Relaxed structures from a DFT study of interstitial Li at the coherent twin boundary on (111) in CdTe (F-43m)

They can include metastable forms and reference structures, such as a clean host or a free molecule. Learned potentials proposed many of the starting structures, and made any amorphous part.

A guest at one site (Cd120LiTe120, charge +1), relaxed in r2SCAN:
241
Lattice="13.9106 -8.0313 0 0 16.0625 0 0 0 37.8799" pbc="T T T"
Te 11.595 -4.017 2.818
Te 0.009 0.002 2.811
Te 4.637 0.006 2.826
Te 9.279 0.006 2.826
Te 13.907 0.002 2.811
Te 2.326 4.009 2.825
Te 6.958 4.014 2.824
Te 11.59 4.009 2.825
Te 4.647 8.029 2.825
Te 9.269 8.029 2.825
Te 2.321 12.046 2.818
Te 6.958 12.039 2.811
Cd 6.958 -1.344 3.722
Cd 2.318 6.694 3.722
Cd 11.599 6.694 3.722
Cd 9.278 -5.353 3.752
Cd 11.596 -1.342 3.752
Cd 0 2.676 3.752
Cd 4.646 2.68 3.765
Cd 9.27 2.68 3.766
Cd 6.958 6.684 3.765
Cd 0.006 10.708 3.752
Cd 4.638 10.71 3.752
Cd 2.32 14.72 3.752
Te 6.958 -1.402 6.579
Te 2.331 -1.332 6.601
Te 11.585 -1.332 6.601
Te 0.015 2.68 6.601
Te 4.662 2.689 6.634
Te 9.255 2.688 6.634
Te 13.902 2.681 6.601
Te 2.268 6.723 6.579
Te 6.958 6.667 6.634
Te 11.649 6.722 6.579
Te 4.642 10.695 6.601
Te 9.275 10.695 6.601
Cd 6.958 1.23 7.501
Cd 4.547 5.407 7.501
Cd 9.37 5.407 7.501
Cd 11.604 -6.67 7.554
Cd 9.293 -2.698 7.554
Cd 13.889 -2.683 7.554
Cd 2.326 1.34 7.557
Cd 11.591 1.34 7.557
Cd 2.313 9.392 7.554
Cd 6.958 9.364 7.557
Cd 0.028 13.38 7.554
Cd 4.624 13.365 7.554
Li 6.958 4.014 9.273
Te 4.629 -2.666 10.399
Te 9.288 -2.666 10.399
Te 2.3 1.324 10.403
Te 11.617 1.324 10.403
Te 6.958 1.362 10.392
Te 0.009 5.337 10.399
Te 4.662 5.34 10.392
Te 9.255 5.34 10.392
Te 13.908 5.337 10.399
Te 2.338 9.371 10.399
Te 6.958 9.393 10.403
Te 11.579 9.371 10.399
Cd 13.899 -5.366 11.374
Cd 9.275 -5.339 11.374
Cd 6.959 -1.392 11.376
Cd 11.611 -1.347 11.374
Cd 4.581 2.642 11.407
Cd 9.335 2.641 11.407
Cd 2.277 6.717 11.376
Cd 11.64 6.717 11.376
Cd 6.958 6.759 11.407
Cd 0.017 10.697 11.374
Cd 4.642 10.724 11.374
Cd 2.306 14.715 11.374
Te 13.907 -5.362 14.201
Te 9.275 -5.346 14.201
Te 6.958 -1.323 14.195
Te 11.604 -1.343 14.201
Te 4.638 2.674 14.216
Te 9.279 2.674 14.216
Te 2.336 6.683 14.195
Te 6.958 6.693 14.216
Te 11.581 6.683 14.195
Te 0.01 10.701 14.201
Te 4.642 10.716 14.201
Te 2.313 14.719 14.201
Cd 6.958 -4.005 15.156
Cd 11.595 -4.017 15.164
Cd 4.627 -0.01 15.162
Cd 9.289 -0.01 15.162
Cd 2.308 4.007 15.162
Cd 6.958 4.014 15.166
Cd 11.609 4.007 15.162
Cd 0.013 8.024 15.156
Cd 4.639 8.045 15.162
Cd 9.278 8.045 15.162
Cd 13.903 8.024 15.156
Cd 2.321 12.045 15.164
Te 6.958 -4.012 17.984
Te 11.595 -4.017 17.991
Te 4.639 -0.002 17.988
Te 9.278 -0.002 17.988
Te 2.32 4.014 17.988
Te 6.958 4.014 17.99
Te 11.596 4.014 17.988
Te 0.007 8.027 17.984
Te 4.639 8.031 17.988
Te 9.277 8.031 17.988
Te 13.909 8.027 17.984
Te 2.321 12.045 17.991
Cd 11.595 -6.694 18.944
Cd 4.639 -2.679 18.944
Cd 9.277 -2.679 18.944
Cd 2.317 1.335 18.938
Cd 6.958 1.335 18.941
Cd 11.599 1.335 18.938
Cd 0.002 5.353 18.944
Cd 4.638 5.354 18.941
Cd 9.278 5.354 18.941
Cd 2.321 9.369 18.944
Cd 6.958 9.373 18.938
Cd 0.003 13.384 18.944
Te 11.595 -6.694 21.774
Te 4.64 -2.678 21.774
Te 9.276 -2.678 21.774
Te 2.32 1.337 21.77
Te 6.958 1.337 21.772
Te 11.596 1.337 21.77
Te 0.003 5.353 21.774
Te 4.639 5.353 21.772
Te 9.276 5.353 21.772
Te 2.321 9.368 21.774
Te 6.958 9.37 21.77
Te 0.002 13.384 21.774
Cd 9.276 -5.356 22.723
Cd 2.321 -1.339 22.723
Cd 6.958 -1.339 22.723
Cd 11.595 -1.339 22.723
Cd 0.003 2.675 22.723
Cd 4.638 2.675 22.72
Cd 9.277 2.675 22.72
Cd 2.321 6.691 22.723
Cd 6.958 6.693 22.72
Cd 11.594 6.691 22.723
Cd 0.002 10.707 22.723
Cd 4.64 10.707 22.723
Te 9.276 -5.356 25.557
Te 2.321 -1.34 25.557
Te 6.958 -1.339 25.557
Te 11.595 -1.339 25.557
Te 0.003 2.675 25.557
Te 4.639 2.675 25.555
Te 9.277 2.676 25.555
Te 2.321 6.691 25.557
Te 6.958 6.692 25.554
Te 11.594 6.691 25.557
Te 0.002 10.707 25.557
Te 4.64 10.707 25.557
Cd 6.958 -4.017 26.507
Cd 11.594 -4.017 26.505
Cd 0.002 -0.002 26.507
Cd 4.639 -0.001 26.507
Cd 9.276 -0.001 26.507
Cd 2.321 4.014 26.507
Cd 6.958 4.014 26.503
Cd 11.594 4.014 26.507
Cd 0.003 8.03 26.507
Cd 4.64 8.03 26.507
Cd 9.276 8.03 26.507
Cd 2.321 12.046 26.505
Te 11.595 -4.017 29.349
Te 6.958 4.014 29.347
Te 2.321 12.046 29.349
Te 6.958 -4.016 29.35
Te 0.002 -0.001 29.35
Te 4.639 -0.001 29.35
Te 9.277 -0.001 29.35
Te 2.321 4.014 29.35
Te 11.595 4.014 29.35
Te 0.003 8.03 29.35
Te 4.64 8.03 29.35
Te 9.276 8.03 29.35
Cd 9.276 -5.355 30.292
Cd 2.321 -1.34 30.292
Cd 6.958 -1.339 30.292
Cd 11.595 -1.34 30.291
Cd 0.002 2.676 30.292
Cd 4.64 2.676 30.291
Cd 9.276 2.676 30.291
Cd 2.321 6.691 30.292
Cd 6.958 6.691 30.291
Cd 11.594 6.691 30.291
Cd 0.003 10.707 30.292
Cd 4.639 10.708 30.292
Te 9.276 -5.354 33.133
Te 2.319 -1.341 33.133
Te 6.958 -1.339 33.134
Te 11.596 -1.341 33.133
Te 0.001 2.675 33.133
Te 4.64 2.676 33.133
Te 9.275 2.676 33.133
Te 2.321 6.691 33.134
Te 6.958 6.69 33.132
Te 11.594 6.691 33.133
Te 0.004 10.706 33.133
Te 4.639 10.709 33.133
Cd 11.593 -6.695 34.071
Cd 4.639 -2.676 34.071
Cd 9.277 -2.676 34.071
Cd 2.322 1.338 34.066
Cd 6.958 1.337 34.071
Cd 11.594 1.338 34.066
Cd 0.004 5.352 34.071
Cd 4.639 5.353 34.071
Cd 9.276 5.353 34.071
Cd 2.323 9.368 34.071
Cd 6.958 9.368 34.066
Cd 0.001 13.383 34.071
Te 4.639 -2.674 36.918
Te 9.277 -2.675 36.918
Te 2.322 1.338 36.912
Te 6.958 1.338 36.919
Te 11.594 1.338 36.912
Te 0.006 5.351 36.918
Te 4.64 5.353 36.918
Te 9.276 5.353 36.918
Te 2.325 9.367 36.918
Te 6.958 9.368 36.912
Te 11.591 9.367 36.918
Te 0 13.382 36.918
Cd 6.958 -4.018 37.842
Cd 11.595 -4.017 37.847
Cd 0.004 -0.001 37.842
Cd 6.958 4.014 37.849
Cd 0.002 8.031 37.842
Cd 2.321 12.046 37.847
Cd 4.638 0.003 37.854
Cd 9.278 0.003 37.853
Cd 2.324 4.011 37.853
Cd 11.592 4.011 37.853
Cd 4.644 8.029 37.853
Cd 9.272 8.029 37.853

A guest at one site (Cd120LiTe120, charge +1), relaxed in r2SCAN:
241
Lattice="13.9106 -8.0313 0 0 16.0625 0 0 0 37.8799" pbc="T T T"
Cd 11.547 -4.016 0.003
Cd 0.013 0.008 0.002
Cd 9.261 0.008 0.002
Cd 13.89 0.041 0.003
Cd 11.638 4.015 0.003
Cd 4.637 8.018 0.002
Cd 9.295 8.072 0.003
Cd 2.295 12.009 0.003
Cd 6.98 12.009 0.003
Li 4.637 2.677 0.937
Te 6.954 -4.007 2.833
Te 11.599 -4.017 2.833
Te 4.637 0.049 2.793
Te 9.28 -0.002 2.831
Te 2.359 3.993 2.794
Te 6.914 3.993 2.794
Te 11.585 4.015 2.833
Te 0.005 8.027 2.833
Te 4.637 8.039 2.831
Te 9.269 8.027 2.833
Te 13.905 8.029 2.831
Te 2.32 12.055 2.833
Cd 9.274 -5.353 3.791
Cd 2.314 -1.327 3.776
Cd 6.96 -1.327 3.776
Cd 11.6 -1.342 3.794
Cd 0.006 2.669 3.775
Cd 9.267 2.669 3.775
Cd 2.33 6.693 3.775
Cd 6.945 6.693 3.775
Cd 11.585 6.689 3.794
Cd 0 10.709 3.791
Cd 4.637 10.719 3.794
Cd 4.637 2.678 3.975
Te 9.274 -5.353 6.618
Te 2.328 -1.338 6.606
Te 6.946 -1.338 6.606
Te 11.589 -1.335 6.621
Te 0.004 2.687 6.605
Te 9.27 2.687 6.605
Te 2.313 6.686 6.606
Te 6.961 6.686 6.605
Te 11.596 6.696 6.621
Te 0 10.709 6.618
Te 4.637 10.705 6.621
Te 4.637 2.678 6.733
Cd 11.596 -6.687 7.573
Cd 9.268 -2.675 7.573
Cd 13.905 -2.672 7.586
Cd 2.28 1.317 7.604
Cd 6.995 1.317 7.604
Cd 11.589 1.345 7.573
Cd 4.637 5.4 7.604
Cd 9.28 5.359 7.586
Cd 2.316 9.365 7.573
Cd 6.958 9.365 7.573
Cd 0.006 13.387 7.573
Cd 4.637 13.38 7.586
Te 11.594 -6.69 10.408
Te 4.637 -2.677 10.417
Te 9.272 -2.676 10.408
Te 2.313 1.336 10.431
Te 6.961 1.336 10.432
Te 11.591 1.341 10.408
Te 0 5.356 10.418
Te 4.637 5.362 10.431
Te 9.274 5.356 10.418
Te 2.318 9.369 10.408
Te 6.956 9.369 10.408
Te 0.003 13.387 10.408
Cd 9.274 -5.353 11.362
Cd 13.904 -5.351 11.377
Cd 6.957 -1.344 11.377
Cd 11.588 -1.335 11.364
Cd 4.637 2.678 11.369
Cd 9.281 2.68 11.377
Cd 2.313 6.699 11.377
Cd 6.961 6.699 11.377
Cd 11.596 6.696 11.364
Cd 0 10.709 11.362
Cd 4.637 10.705 11.364
Cd 2.317 14.718 11.377
Te 9.274 -5.353 14.195
Te 13.909 -5.352 14.206
Te 2.319 -1.34 14.206
Te 6.956 -1.34 14.206
Te 11.591 -1.337 14.197
Te 4.637 2.678 14.201
Te 9.276 2.679 14.207
Te 2.317 6.695 14.206
Te 6.957 6.695 14.206
Te 11.594 6.695 14.197
Te 0 10.709 14.195
Te 4.637 10.708 14.197
Cd 11.589 -4.013 15.15
Cd 13.907 0.003 15.15
Cd 11.596 4.019 15.15
Cd 9.277 8.035 15.15
Cd 2.319 12.044 15.15
Cd 6.956 12.044 15.15
Cd -0.001 0.001 15.151
Cd 4.637 0.001 15.151
Cd 9.275 0.001 15.151
Cd 2.319 4.017 15.151
Cd 6.955 4.017 15.151
Cd 4.637 8.034 15.152
Te 6.956 -4.016 17.985
Te 11.591 -4.014 17.985
Te 0 0.001 17.987
Te 4.637 0.001 17.987
Te 9.274 0.001 17.987
Te 2.318 4.017 17.987
Te 6.955 4.017 17.987
Te 11.594 4.017 17.985
Te -0.001 8.033 17.985
Te 4.637 8.033 17.987
Te 9.275 8.033 17.985
Te 2.318 12.047 17.985
Cd 11.592 -6.691 18.932
Cd 4.637 -2.677 18.928
Cd 9.273 -2.676 18.932
Cd 2.318 1.34 18.931
Cd 6.955 1.34 18.931
Cd 11.592 1.34 18.932
Cd -0.001 5.356 18.928
Cd 4.637 5.355 18.931
Cd 9.275 5.356 18.928
Cd 2.318 9.37 18.932
Cd 6.956 9.37 18.932
Cd 0.001 13.386 18.932
Te 11.592 -6.692 21.771
Te 4.637 -2.677 21.768
Te 9.274 -2.676 21.772
Te 2.319 1.34 21.77
Te 6.955 1.34 21.77
Te 11.593 1.339 21.771
Te -0.001 5.356 21.768
Te 4.637 5.355 21.771
Te 9.275 5.356 21.768
Te 2.318 9.371 21.771
Te 6.955 9.371 21.771
Te 0 13.386 21.772
Cd 9.274 -5.353 22.713
Cd 2.319 -1.338 22.708
Cd 6.955 -1.338 22.708
Cd 11.593 -1.338 22.712
Cd 0 2.679 22.708
Cd 4.637 2.678 22.711
Cd 9.274 2.679 22.708
Cd 2.318 6.693 22.708
Cd 6.956 6.693 22.708
Cd 11.592 6.693 22.712
Cd 0 10.709 22.713
Cd 4.637 10.71 22.712
Te 9.274 -5.353 25.557
Te 2.32 -1.338 25.552
Te 6.954 -1.338 25.552
Te 11.593 -1.338 25.556
Te 0 2.679 25.552
Te 4.637 2.678 25.555
Te 9.274 2.679 25.552
Te 2.317 6.693 25.552
Te 6.956 6.693 25.552
Te 11.591 6.693 25.556
Te 0 10.709 25.557
Te 4.637 10.711 25.556
Cd 6.956 -4.013 26.497
Cd 11.593 -4.016 26.497
Cd 0.001 0.002 26.488
Cd 4.637 0.001 26.494
Cd 9.272 0.002 26.488
Cd 2.318 4.017 26.494
Cd 6.955 4.017 26.494
Cd 11.591 4.016 26.497
Cd 0.001 8.032 26.497
Cd 4.637 8.031 26.488
Cd 9.272 8.032 26.498
Cd 2.318 12.049 26.497
Te 0.002 0.002 29.341
Te 4.637 -0.001 29.348
Te 9.272 0.002 29.341
Te 2.317 4.018 29.348
Te 6.957 4.018 29.348
Te 4.637 8.03 29.341
Te 6.957 -4.01 29.351
Te 11.596 -4.018 29.351
Te 11.589 4.013 29.351
Te 0.005 8.031 29.351
Te 9.269 8.031 29.351
Te 2.318 12.053 29.351
Cd 9.274 -5.353 30.28
Cd 2.317 -1.332 30.286
Cd 6.958 -1.332 30.286
Cd 11.59 -1.336 30.27
Cd 0.004 2.673 30.286
Cd 4.637 2.678 30.267
Cd 9.27 2.673 30.286
Cd 2.325 6.693 30.286
Cd 6.95 6.693 30.286
Cd 11.595 6.695 30.27
Cd 0 10.709 30.28
Cd 4.637 10.706 30.27
Te 9.274 -5.353 33.131
Te 2.315 -1.327 33.139
Te 6.959 -1.327 33.139
Te 11.58 -1.331 33.118
Te 0.008 2.67 33.139
Te 4.637 2.678 33.124
Te 9.266 2.67 33.139
Te 2.329 6.691 33.139
Te 6.945 6.692 33.139
Te 11.604 6.701 33.118
Te 0 10.709 33.131
Te 4.637 10.696 33.118
Cd 13.903 -2.672 34.016
Cd 9.281 5.359 34.016
Cd 4.637 13.378 34.016
Cd 11.589 -6.69 34.068
Cd 9.274 -2.68 34.067
Cd 2.332 1.347 34.079
Cd 6.942 1.347 34.079
Cd 11.596 1.341 34.068
Cd 4.637 5.34 34.078
Cd 2.316 9.373 34.068
Cd 6.959 9.373 34.068
Cd 0 13.383 34.067
Te 11.617 -6.679 36.915
Te 9.251 -2.662 36.915
Te 13.816 -2.621 36.875
Te 11.568 1.352 36.915
Te 9.369 5.41 36.874
Te 2.32 9.344 36.915
Te 6.955 9.343 36.915
Te 4.637 13.277 36.874
Te 0.024 13.401 36.915
Te 2.364 1.366 36.955
Te 6.911 1.366 36.955
Te 4.637 5.303 36.954
Cd 4.637 -0.184 37.804
Cd 2.159 4.109 37.805
Cd 7.116 4.11 37.805

A guest at one site (Cd120LiTe120, charge +1), relaxed in r2SCAN:
241
Lattice="13.9106 -8.0313 0 0 16.0625 0 0 0 37.8799" pbc="T T T"
Te 6.95 -4.012 2.812
Te 11.6 -4.017 2.827
Te 0 0 2.826
Te 4.632 -0.006 2.827
Te 9.274 0 2.819
Te 2.311 4.015 2.827
Te 6.962 4.019 2.812
Te 11.59 4.023 2.827
Te 0 8.025 2.812
Te 4.637 8.032 2.819
Te 9.279 8.026 2.827
Te 2.321 12.054 2.827
Cd 9.27 -5.352 3.724
Cd 4.641 2.68 3.723
Cd 0 10.704 3.723
Cd 2.313 -1.335 3.768
Cd 6.959 -1.338 3.753
Cd 11.591 -1.336 3.753
Cd 0 2.67 3.768
Cd 9.273 2.675 3.753
Cd 2.32 6.695 3.753
Cd 6.953 6.693 3.754
Cd 11.599 6.697 3.768
Cd 4.639 10.706 3.753
Te 9.221 -5.323 6.58
Te 11.595 -1.351 6.602
Te 2.297 -1.326 6.636
Te 6.944 -1.334 6.602
Te 0 2.652 6.636
Te 4.691 2.708 6.58
Te 9.284 2.685 6.602
Te 2.317 6.681 6.602
Te 6.967 6.698 6.602
Te 11.614 6.705 6.636
Te 0 10.647 6.58
Te 4.628 10.716 6.602
Cd 11.5 -6.639 7.503
Cd 2.412 1.392 7.503
Cd 0.001 13.278 7.503
Cd 4.633 -2.674 7.559
Cd 9.266 -2.653 7.556
Cd 6.981 1.334 7.556
Cd 11.576 1.32 7.556
Cd 0 5.349 7.559
Cd 4.646 5.378 7.556
Cd 9.278 5.357 7.559
Cd 2.335 9.351 7.556
Cd 6.931 9.366 7.556
Li 0.001 0 9.273
Te 11.614 -6.705 10.394
Te 4.659 -2.689 10.405
Te 9.29 -2.674 10.401
Te 2.297 1.326 10.394
Te 6.95 1.323 10.401
Te 11.582 1.351 10.401
Te 9.253 5.342 10.405
Te 0 5.379 10.405
Te 4.621 5.357 10.401
Te 2.329 9.383 10.401
Te 6.961 9.355 10.401
Te 0 13.411 10.394
Cd 9.229 -5.328 11.378
Cd 2.377 -1.372 11.409
Cd 6.97 -1.348 11.376
Cd 11.594 -1.321 11.376
Cd 0 2.745 11.409
Cd 4.682 2.703 11.378
Cd 9.259 2.67 11.376
Cd 2.317 6.71 11.376
Cd 6.942 6.683 11.376
Cd 11.534 6.659 11.409
Cd 0 10.656 11.378
Cd 4.653 10.701 11.376
Te 9.288 -5.362 14.197
Te 2.321 -1.339 14.218
Te 6.963 -1.344 14.202
Te 11.594 -1.329 14.202
Te 0 2.679 14.218
Te 4.623 2.669 14.197
Te 9.265 2.674 14.202
Te 2.317 6.702 14.203
Te 6.949 6.687 14.202
Te 11.591 6.692 14.218
Te 0 10.725 14.197
Te 4.646 10.705 14.202
Cd 6.966 -4.021 15.157
Cd 11.592 -4.001 15.164
Cd 0 0 15.168
Cd 4.651 -0.007 15.164
Cd 9.274 0 15.166
Cd 2.32 4.031 15.164
Cd 6.946 4.01 15.157
Cd 11.58 4.008 15.164
Cd 0 8.043 15.158
Cd 4.637 8.031 15.166
Cd 9.261 8.025 15.164
Cd 2.331 12.039 15.164
Te 6.96 -4.018 17.986
Te 11.592 -4.014 17.99
Te 0 0 17.992
Te 4.638 0 17.99
Te 9.274 0 17.993
Te 2.319 4.017 17.99
Te 6.951 4.013 17.986
Te 11.591 4.015 17.99
Te 0 8.036 17.986
Te 4.637 8.031 17.993
Te 9.273 8.031 17.99
Te 2.32 12.046 17.99
Cd 11.591 -6.692 18.943
Cd 4.641 -2.679 18.94
Cd 9.273 -2.677 18.946
Cd 2.32 1.34 18.943
Cd 6.956 1.339 18.946
Cd 11.592 1.338 18.946
Cd 0 5.359 18.94
Cd 4.638 5.355 18.946
Cd 9.27 5.352 18.94
Cd 2.319 9.369 18.946
Cd 6.955 9.37 18.946
Cd 0 13.383 18.943
Te 11.592 -6.693 21.774
Te 4.638 -2.678 21.772
Te 9.274 -2.677 21.776
Te 2.319 1.339 21.774
Te 6.955 1.339 21.776
Te 11.592 1.339 21.776
Te 0 5.355 21.772
Te 4.637 5.354 21.776
Te 9.273 5.354 21.772
Te 2.318 9.37 21.776
Te 6.956 9.37 21.776
Te 0 13.385 21.774
Cd 9.274 -5.354 22.725
Cd 2.32 -1.339 22.722
Cd 6.955 -1.339 22.724
Cd 11.593 -1.339 22.724
Cd 0 2.678 22.722
Cd 4.636 2.677 22.725
Cd 9.274 2.678 22.724
Cd 2.318 6.693 22.724
Cd 6.956 6.692 22.724
Cd 11.591 6.692 22.722
Cd 0 10.709 22.725
Cd 4.637 10.709 22.724
Te 9.274 -5.354 25.559
Te 2.319 -1.339 25.556
Te 6.955 -1.339 25.558
Te 11.592 -1.339 25.558
Te 0 2.678 25.556
Te 4.636 2.677 25.559
Te 9.274 2.677 25.558
Te 2.318 6.693 25.558
Te 6.955 6.692 25.558
Te 11.592 6.692 25.556
Te 0 10.709 25.559
Te 4.637 10.709 25.558
Cd 6.956 -4.016 26.509
Cd 11.592 -4.016 26.508
Cd 0 0 26.505
Cd 4.636 0 26.508
Cd 9.274 0 26.507
Cd 2.318 4.016 26.508
Cd 6.955 4.015 26.509
Cd 11.592 4.016 26.508
Cd 0 8.032 26.509
Cd 4.637 8.031 26.507
Cd 9.274 8.031 26.508
Cd 2.318 12.047 26.508
Te 0 0 29.349
Te 6.956 -4.016 29.352
Te 11.592 -4.015 29.352
Te 4.637 0 29.352
Te 9.274 0 29.351
Te 2.318 4.016 29.352
Te 6.955 4.016 29.352
Te 11.592 4.016 29.352
Te 0 8.032 29.352
Te 4.637 8.031 29.351
Te 9.274 8.031 29.352
Te 2.319 12.047 29.352
Cd 9.274 -5.354 30.293
Cd 2.318 -1.338 30.292
Cd 6.956 -1.339 30.293
Cd 11.592 -1.338 30.293
Cd 0 2.676 30.292
Cd 4.636 2.677 30.293
Cd 9.273 2.677 30.293
Cd 2.319 6.693 30.293
Cd 6.955 6.693 30.293
Cd 11.593 6.693 30.292
Cd 0 10.709 30.293
Cd 4.637 10.708 30.293
Te 9.274 -5.354 33.135
Te 2.317 -1.338 33.134
Te 6.957 -1.339 33.135
Te 11.592 -1.337 33.135
Te 0 2.676 33.134
Te 4.636 2.677 33.135
Te 9.272 2.676 33.135
Te 2.318 6.695 33.135
Te 6.954 6.692 33.135
Te 11.593 6.694 33.134
Te 0 10.709 33.135
Te 4.638 10.708 33.135
Cd 11.592 -6.693 34.073
Cd 4.636 -2.677 34.068
Cd 9.276 -2.677 34.073
Cd 2.319 1.339 34.073
Cd 6.954 1.337 34.073
Cd 11.592 1.341 34.073
Cd 0 5.354 34.068
Cd 4.635 5.354 34.073
Cd 9.274 5.355 34.068
Cd 2.319 9.372 34.073
Cd 6.957 9.369 34.073
Cd 0 13.386 34.073
Te 11.593 -6.693 36.92
Te 4.636 -2.676 36.914
Te 9.278 -2.678 36.92
Te 2.318 1.339 36.92
Te 6.953 1.336 36.92
Te 11.592 1.343 36.92
Te 0 5.353 36.914
Te 4.633 5.353 36.92
Te 9.275 5.355 36.914
Te 2.319 9.374 36.92
Te 6.958 9.368 36.92
Te 0 13.386 36.92
Cd 6.955 -4.015 37.843
Cd 9.274 0 37.849
Cd 6.956 4.016 37.843
Cd 0 8.031 37.843
Cd 4.637 8.032 37.849
Cd 11.597 -4.016 37.855
Cd 0 0 37.851
Cd 4.634 -0.003 37.855
Cd 2.315 4.015 37.855
Cd 11.591 4.02 37.855
Cd 9.277 8.028 37.855
Cd 2.32 12.051 37.855
